Relaxed structures: Fm-3m CaF2(110) on Pnma Ca3SiO(100)

3 cells of CaF2(110) on 1 of Ca3SiO(100), with [1-1-2] along [001]; the film is strained by +0.1% and −0.3% in the plane and +0.1% along its normal. The learned potential PET-MAD placed the film on the substrate, for up to three pairs of terminations. DFT then relaxed up to 6 Å on each side of the interface, with the rest of the substrate held and the rest of the film rigid, and the same atoms of each slab alone.

The interface (72 Ca, 60 F, 14 O and 14 Si atoms), relaxed in r2SCAN+rVV10:
160
Lattice="6.652 0 0 0 9.3745 0 0 0 56" pbc="T T F"
Ca 0.983 4.698 7.338
Ca 5.628 0.009 7.353
Ca 3.203 2.325 8.506
O 2.995 4.676 8.502
Ca 3.449 6.996 8.51
O 3.622 9.363 8.52
Si 0.02 2.321 8.765
Si 6.605 7.003 8.762
Ca 1.603 9.251 10.023
Ca 5.02 4.564 10.082
Ca 4.888 0.121 10.413
Ca 1.727 4.808 10.375
Ca 0.203 2.337 11.898
Si 3.336 2.372 11.906
O 6.641 4.684 11.915
Ca 6.446 7.028 11.9
Si 3.318 7.051 11.88
O 0.016 9.372 11.912
Ca 1.707 4.842 13.488
Ca 1.707 9.219 13.488
Ca 5.033 0.155 13.577
Ca 5.033 4.532 13.577
O 3.326 0 15.191
Ca 3.108 2.344 15.188
Si 6.649 2.344 15.207
O 3.326 4.687 15.191
Si 0.003 7.031 15.174
Ca 3.544 7.031 15.194
Ca 1.619 4.842 16.805
Ca 1.619 9.219 16.805
Ca 4.945 0.155 16.893
Ca 4.945 4.532 16.893
O 0 0 18.507
Ca 0.218 2.344 18.504
Si 3.329 2.344 18.523
O 0 4.687 18.507
Si 3.323 7.031 18.491
Ca 6.434 7.031 18.51
Ca 1.707 4.842 20.121
Ca 1.707 9.219 20.121
Ca 5.033 0.155 20.209
Ca 5.033 4.532 20.209
O 3.326 0 21.823
Ca 3.108 2.344 21.82
Si 6.649 2.344 21.84
O 3.326 4.687 21.823
Si 0.003 7.031 21.807
Ca 3.544 7.031 21.826
Ca 1.619 4.842 23.437
Ca 1.619 9.219 23.437
Ca 4.945 0.155 23.525
Ca 4.945 4.532 23.525
Ca 0.169 2.353 25.026
O 0.006 0.044 25.142
Si 3.311 2.332 25.097
O 6.629 4.661 25.129
Si 3.305 7.038 25.107
Ca 6.498 7.042 25.185
Ca 1.799 0.142 26.65
Ca 4.86 4.409 26.669
Ca 5.072 0.231 27.034
Ca 1.582 4.626 26.973
Ca 3.357 7.05 28.102
Si 0.01 7.069 28.168
Si 0.016 2.397 28.376
O 3.458 4.753 28.542
O 3.199 9.338 28.684
Ca 3.231 2.425 29.122
Ca 5.442 5.05 29.626
Ca 1.12 9.129 29.647
Ca 4.377 8.747 31.111
F 4.29 1.696 31.195
F 2.19 3.262 31.22
Ca 2.056 5.582 31.219
F 4.258 6.304 31.161
F 2.193 7.967 31.296
Ca 6.569 2.44 31.38
F 6.524 0.162 31.452
F 6.59 4.729 31.489
F 3.244 0.135 33.157
F 1.042 1.698 33.247
Ca 3.224 2.47 33.161
F 5.394 3.232 33.24
F 3.199 4.842 33.17
Ca 5.398 5.624 33.232
F 1.006 6.397 33.193
F 5.398 7.91 33.155
Ca 1.028 8.696 33.244
F 6.537 0.117 35.108
F 4.319 1.687 35.124
Ca 6.538 2.476 35.127
F 2.11 3.268 35.115
F 6.534 4.828 35.111
Ca 2.102 5.593 35.106
F 4.311 6.383 35.128
F 2.118 7.946 35.128
Ca 4.322 8.733 35.086
F 3.212 0.133 37.03
F 0.995 1.695 37.03
Ca 3.212 2.477 37.03
F 5.429 3.258 37.03
F 3.212 4.82 37.03
Ca 5.429 5.601 37.03
F 0.995 6.383 37.03
F 5.429 7.945 37.03
Ca 0.995 8.726 37.03
F 6.538 0.133 38.95
F 4.321 1.695 38.95
Ca 6.538 2.477 38.95
F 2.103 3.258 38.95
F 6.538 4.82 38.95
Ca 2.103 5.601 38.95
F 4.321 6.383 38.95
F 2.103 7.945 38.95
Ca 4.321 8.726 38.95
F 3.212 0.133 40.871
F 0.995 1.695 40.871
Ca 3.212 2.477 40.871
F 5.429 3.258 40.871
F 3.212 4.82 40.871
Ca 5.429 5.601 40.871
F 0.995 6.383 40.871
F 5.429 7.945 40.871
Ca 0.995 8.726 40.871
F 6.538 0.133 42.791
F 4.321 1.695 42.791
Ca 6.538 2.477 42.791
F 2.103 3.258 42.791
F 6.538 4.82 42.791
Ca 2.103 5.601 42.791
F 4.321 6.383 42.791
F 2.103 7.945 42.791
Ca 4.321 8.726 42.791
F 3.217 0.128 44.723
F 0.998 1.698 44.722
Ca 3.214 2.476 44.688
F 5.435 3.253 44.723
F 3.215 4.822 44.722
Ca 5.431 5.601 44.688
F 1 6.378 44.723
F 5.433 7.947 44.722
Ca 0.997 8.726 44.688
F 6.535 0.136 46.609
F 4.33 1.693 46.606
F 2.1 3.26 46.609
F 6.548 4.818 46.606
F 4.318 6.385 46.609
F 2.113 7.942 46.606
Ca 6.541 2.475 46.711
Ca 2.106 5.6 46.711
Ca 4.324 8.725 46.711
Ca 3.218 2.475 48.385
Ca 5.435 5.599 48.385
Ca 1.001 8.724 48.385
F 3.164 0.167 48.568
F 1.062 1.656 48.568
F 5.381 3.292 48.568
F 3.279 4.781 48.568
F 0.946 6.417 48.568
F 5.496 7.905 48.568

The strained slab of Fm-3m CaF2(110) alone (30 Ca and 60 F atoms), relaxed in r2SCAN+rVV10:
90
Lattice="6.652 0 0 0 9.3745 0 0 0 30.72" pbc="T T F"
F 6.489 0.202 6.721
F 4.378 1.695 6.722
F 2.054 3.327 6.721
F 6.596 4.82 6.721
F 4.271 6.452 6.721
F 2.161 7.945 6.722
Ca 6.542 2.511 6.887
Ca 2.107 5.636 6.886
Ca 4.324 8.761 6.887
Ca 3.215 2.512 8.571
Ca 5.432 5.637 8.57
Ca 0.997 8.761 8.571
F 3.209 0.171 8.669
F 1.002 1.728 8.67
F 5.427 3.296 8.669
F 3.22 4.853 8.67
F 0.992 6.42 8.669
F 5.437 7.978 8.67
F 6.54 0.166 10.556
F 4.322 1.734 10.556
Ca 6.539 2.512 10.589
F 2.106 3.291 10.556
F 6.539 4.858 10.556
Ca 2.104 5.637 10.589
F 4.323 6.416 10.556
F 2.104 7.983 10.556
Ca 4.322 8.762 10.589
F 3.212 0.169 12.48
F 0.994 1.732 12.48
Ca 3.212 2.513 12.48
F 5.429 3.294 12.48
F 3.212 4.856 12.48
Ca 5.429 5.638 12.48
F 0.994 6.419 12.48
F 5.429 7.981 12.48
Ca 0.994 8.762 12.48
F 6.538 0.169 14.401
F 4.32 1.732 14.401
Ca 6.538 2.513 14.401
F 2.103 3.294 14.401
F 6.538 4.856 14.401
Ca 2.103 5.638 14.401
F 4.32 6.419 14.401
F 2.103 7.981 14.401
Ca 4.32 8.762 14.401
F 3.212 0.169 16.322
F 0.994 1.732 16.322
Ca 3.212 2.513 16.322
F 5.429 3.294 16.322
F 3.212 4.856 16.322
Ca 5.429 5.638 16.322
F 0.994 6.419 16.322
F 5.429 7.981 16.322
Ca 0.994 8.762 16.322
F 6.538 0.169 18.242
F 4.32 1.732 18.242
Ca 6.538 2.513 18.242
F 2.103 3.294 18.242
F 6.538 4.856 18.242
Ca 2.103 5.638 18.242
F 4.32 6.419 18.242
F 2.103 7.981 18.242
Ca 4.32 8.762 18.242
Ca 3.214 2.512 20.138
Ca 5.431 5.637 20.138
Ca 0.997 8.762 20.138
F 3.217 0.164 20.173
F 0.998 1.734 20.173
F 5.434 3.289 20.173
F 3.215 4.859 20.173
F 1 6.414 20.173
F 5.432 7.984 20.173
F 6.535 0.172 22.06
F 4.33 1.729 22.057
F 2.1 3.297 22.06
F 6.547 4.854 22.057
F 4.318 6.421 22.06
F 2.113 7.979 22.057
Ca 6.541 2.511 22.162
Ca 2.106 5.636 22.162
Ca 4.323 8.761 22.162
Ca 3.218 2.511 23.835
Ca 5.435 5.636 23.835
Ca 1 8.761 23.835
F 3.163 0.204 24.018
F 1.061 1.692 24.019
F 5.381 3.329 24.018
F 3.279 4.817 24.019
F 0.946 6.453 24.018
F 5.496 7.942 24.019

The interface (72 Ca, 60 F, 14 O and 14 Si atoms), relaxed in r2SCAN+rVV10:
160
Lattice="6.652 0 0 0 9.3745 0 0 0 56" pbc="T T F"
Ca 1.133 4.714 7.337
Ca 1.132 9.354 7.337
Ca 3.561 7.03 8.441
O 3.124 4.708 8.527
O 3.124 9.35 8.527
Ca 3.322 2.344 8.55
Si 0.129 2.345 8.744
Si 0.075 7.033 8.78
Ca 5.101 0.086 10.047
Ca 5.102 4.599 10.047
Ca 1.805 4.823 10.388
Ca 1.804 9.234 10.388
Ca 0.161 2.344 11.878
Si 3.381 2.345 11.885
O 0.014 4.689 11.908
Si 3.365 7.034 11.915
Ca 6.421 7.03 11.912
O 0.014 9.372 11.908
Ca 1.707 4.842 13.488
Ca 1.707 9.219 13.488
Ca 5.033 0.155 13.577
Ca 5.033 4.532 13.577
O 3.326 0 15.19
Ca 3.108 2.344 15.188
Si 6.649 2.344 15.207
O 3.326 4.687 15.19
Si 0.003 7.031 15.174
Ca 3.544 7.031 15.193
Ca 1.619 4.842 16.804
Ca 1.619 9.219 16.804
Ca 4.945 0.155 16.893
Ca 4.945 4.532 16.893
O 0 0 18.506
Ca 0.218 2.344 18.503
Si 3.329 2.344 18.523
O 0 4.687 18.506
Si 3.323 7.031 18.49
Ca 6.434 7.031 18.509
Ca 1.707 4.842 20.12
Ca 1.707 9.219 20.12
Ca 5.033 0.155 20.209
Ca 5.033 4.532 20.209
O 3.326 0 21.823
Ca 3.108 2.344 21.82
Si 6.649 2.344 21.839
O 3.326 4.687 21.823
Si 0.003 7.031 21.806
Ca 3.544 7.031 21.825
Ca 1.619 4.842 23.436
Ca 1.619 9.219 23.436
Ca 4.945 0.155 23.525
Ca 4.945 4.532 23.525
Ca 6.485 7.026 25.028
Si 3.317 2.362 25.119
O 0.001 4.729 25.141
Si 3.313 7.046 25.079
O 6.624 9.342 25.126
Ca 0.133 2.35 25.18
Ca 1.782 4.959 26.658
Ca 4.843 9.222 26.662
Ca 5.059 4.791 27.043
Ca 1.568 9.189 26.969
Ca 3.228 2.347 28.105
Si 0.025 2.348 28.165
Si 6.609 7.052 28.371
O 3.437 0.059 28.547
O 3.176 4.646 28.68
Ca 3.288 7.086 29.124
Ca 5.42 0.366 29.629
Ca 1.098 4.438 29.646
Ca 4.358 4.04 31.13
Ca 2.043 0.873 31.225
F 4.253 1.603 31.19
F 4.281 6.364 31.2
F 2.18 7.929 31.217
F 2.177 3.266 31.29
Ca 6.56 7.115 31.382
F 6.575 0.027 31.486
F 6.508 4.833 31.454
F 3.18 0.137 33.173
Ca 5.38 0.924 33.231
F 0.991 1.696 33.19
F 5.384 3.212 33.159
Ca 1.013 3.995 33.246
F 3.229 4.806 33.156
F 1.028 6.371 33.247
Ca 3.21 7.144 33.166
F 5.38 7.907 33.237
F 6.516 0.129 35.108
Ca 2.085 0.892 35.108
F 4.295 1.682 35.124
F 2.101 3.245 35.127
Ca 4.307 4.033 35.091
F 6.521 4.792 35.106
F 4.302 6.361 35.121
Ca 6.523 7.152 35.129
F 2.093 7.941 35.113
F 3.196 0.121 37.028
Ca 5.413 0.902 37.028
F 0.978 1.683 37.028
F 5.413 3.246 37.028
Ca 0.978 4.027 37.028
F 3.196 4.808 37.028
F 0.978 6.371 37.028
Ca 3.196 7.152 37.028
F 5.413 7.933 37.028
F 6.521 0.121 38.949
Ca 2.087 0.902 38.949
F 4.304 1.683 38.949
F 2.087 3.246 38.949
Ca 4.304 4.027 38.949
F 6.521 4.808 38.949
F 4.304 6.371 38.949
Ca 6.521 7.152 38.949
F 2.087 7.933 38.949
F 3.196 0.121 40.869
Ca 5.413 0.902 40.869
F 0.978 1.683 40.869
F 5.413 3.246 40.869
Ca 0.978 4.027 40.869
F 3.196 4.808 40.869
F 0.978 6.371 40.869
Ca 3.196 7.152 40.869
F 5.413 7.933 40.869
F 6.521 0.121 42.79
Ca 2.087 0.902 42.79
F 4.304 1.683 42.79
F 2.087 3.246 42.79
Ca 4.304 4.027 42.79
F 6.521 4.808 42.79
F 4.304 6.371 42.79
Ca 6.521 7.152 42.79
F 2.087 7.933 42.79
F 3.199 0.123 44.72
Ca 5.415 0.902 44.686
F 0.984 1.679 44.721
F 5.416 3.248 44.72
Ca 0.98 4.027 44.686
F 3.201 4.803 44.721
F 0.981 6.373 44.72
Ca 3.198 7.151 44.686
F 5.418 7.928 44.721
F 6.531 0.119 46.605
F 4.301 1.686 46.608
F 2.097 3.243 46.605
F 6.519 4.811 46.608
F 4.314 6.368 46.605
F 2.084 7.936 46.608
Ca 2.09 0.901 46.709
Ca 4.307 4.026 46.709
Ca 6.524 7.15 46.709
Ca 5.419 0.9 48.383
Ca 0.984 4.025 48.383
Ca 3.201 7.15 48.383
F 3.262 0.082 48.567
F 0.93 1.718 48.566
F 5.48 3.207 48.567
F 3.147 4.843 48.566
F 1.045 6.331 48.567
F 5.365 7.968 48.566

The interface (72 Ca, 60 F, 14 O and 14 Si atoms), relaxed in r2SCAN+rVV10:
160
Lattice="6.652 0 0 0 9.3745 0 0 0 56" pbc="T T F"
Ca 5.477 0.033 7.343
Ca 5.481 4.658 7.343
O 3.501 0.025 8.549
Ca 3.089 2.345 8.47
O 3.502 4.664 8.548
Ca 3.345 7.03 8.584
Si 6.503 7.036 8.729
Si 6.562 2.344 8.784
Ca 1.514 4.781 9.998
Ca 1.516 9.281 9.997
Ca 4.82 0.141 10.427
Ca 4.82 4.543 10.427
O 6.646 0.004 11.903
Ca 0.231 2.344 11.905
Si 3.294 2.345 11.942
O 6.646 4.683 11.903
Si 3.283 7.032 11.868
Ca 6.483 7.031 11.877
Ca 1.707 4.842 13.483
Ca 1.707 9.219 13.483
Ca 5.033 0.155 13.572
Ca 5.033 4.532 13.572
O 3.326 0 15.186
Ca 3.108 2.344 15.183
Si 6.649 2.344 15.202
O 3.326 4.687 15.186
Si 0.003 7.031 15.169
Ca 3.544 7.031 15.189
Ca 1.619 4.842 16.799
Ca 1.619 9.219 16.799
Ca 4.945 0.155 16.888
Ca 4.945 4.532 16.888
O 0 0 18.502
Ca 0.218 2.344 18.499
Si 3.329 2.344 18.518
O 0 4.687 18.502
Si 3.323 7.031 18.485
Ca 6.434 7.031 18.505
Ca 1.707 4.842 20.115
Ca 1.707 9.219 20.115
Ca 5.033 0.155 20.204
Ca 5.033 4.532 20.204
O 3.326 0 21.818
Ca 3.108 2.344 21.815
Si 6.649 2.344 21.834
O 3.326 4.687 21.818
Si 0.003 7.031 21.802
Ca 3.544 7.031 21.821
Ca 1.619 4.842 23.432
Ca 1.619 9.219 23.432
Ca 4.945 0.155 23.52
Ca 4.945 4.532 23.52
Ca 0.176 2.345 25.023
O 0.014 0.028 25.121
Si 3.329 2.336 25.095
O 6.637 4.645 25.137
Si 3.316 7.005 25.099
Ca 6.516 7.023 25.178
Ca 1.83 0.127 26.621
Ca 4.894 4.397 26.693
Ca 5.106 0.19 27.003
Ca 1.612 4.589 26.997
Ca 3.433 7.022 28.096
Si 6.638 7.023 28.159
Si 0.064 2.33 28.369
O 3.226 9.313 28.532
O 3.492 4.729 28.68
Ca 3.353 2.296 29.112
Ca 1.248 9.01 29.615
Ca 5.571 4.939 29.652
Ca 2.307 5.333 31.125
F 4.484 1.442 31.214
F 2.382 3.008 31.196
F 2.413 7.771 31.18
Ca 4.623 8.5 31.224
F 4.489 6.107 31.291
Ca 0.101 2.256 31.378
F 0.159 4.538 31.456
F 0.092 9.344 31.476
F 1.282 1.466 33.232
Ca 3.453 2.229 33.161
F 5.635 3.003 33.244
F 3.435 4.567 33.153
Ca 5.652 5.379 33.244
F 1.281 6.163 33.155
F 5.675 7.679 33.186
Ca 1.285 8.45 33.225
F 3.483 9.235 33.17
F 4.571 1.432 35.11
Ca 0.141 2.221 35.125
F 2.361 3.012 35.117
F 0.143 4.581 35.103
Ca 2.357 5.34 35.087
F 4.563 6.128 35.124
F 2.369 7.691 35.12
Ca 4.579 8.481 35.105
F 0.148 9.244 35.104
F 1.251 1.44 37.025
Ca 3.468 2.221 37.025
F 5.686 3.002 37.025
F 3.468 4.565 37.025
Ca 5.686 5.346 37.025
F 1.251 6.127 37.025
F 5.686 7.69 37.025
Ca 1.251 8.471 37.025
F 3.468 9.252 37.025
F 4.577 1.44 38.945
Ca 0.142 2.221 38.945
F 2.36 3.002 38.945
F 0.142 4.565 38.945
Ca 2.36 5.346 38.945
F 4.577 6.127 38.945
F 2.36 7.69 38.945
Ca 4.577 8.471 38.945
F 0.142 9.252 38.945
F 1.251 1.44 40.866
Ca 3.468 2.221 40.866
F 5.686 3.002 40.866
F 3.468 4.565 40.866
Ca 5.686 5.346 40.866
F 1.251 6.127 40.866
F 5.686 7.69 40.866
Ca 1.251 8.471 40.866
F 3.468 9.252 40.866
F 4.577 1.44 42.786
Ca 0.142 2.221 42.786
F 2.36 3.002 42.786
F 0.142 4.565 42.786
Ca 2.36 5.346 42.786
F 4.577 6.127 42.786
F 2.36 7.69 42.786
Ca 4.577 8.471 42.786
F 0.142 9.252 42.786
F 1.254 1.442 44.717
Ca 3.471 2.221 44.682
F 5.691 2.998 44.718
F 3.472 4.567 44.717
Ca 5.688 5.346 44.682
F 1.257 6.122 44.718
F 5.689 7.692 44.717
Ca 1.253 8.47 44.682
F 3.474 9.247 44.718
F 4.587 1.438 46.601
F 2.357 3.005 46.604
F 0.152 4.562 46.601
F 4.574 6.13 46.604
F 2.37 7.687 46.601
F 0.14 9.255 46.604
Ca 0.145 2.22 46.706
Ca 2.363 5.344 46.706
Ca 4.58 8.469 46.706
Ca 3.474 2.219 48.38
Ca 5.692 5.344 48.38
Ca 1.257 8.469 48.38
F 1.318 1.401 48.563
F 5.638 3.037 48.563
F 3.535 4.525 48.563
F 1.203 6.162 48.563
F 5.753 7.65 48.563
F 3.42 9.287 48.563
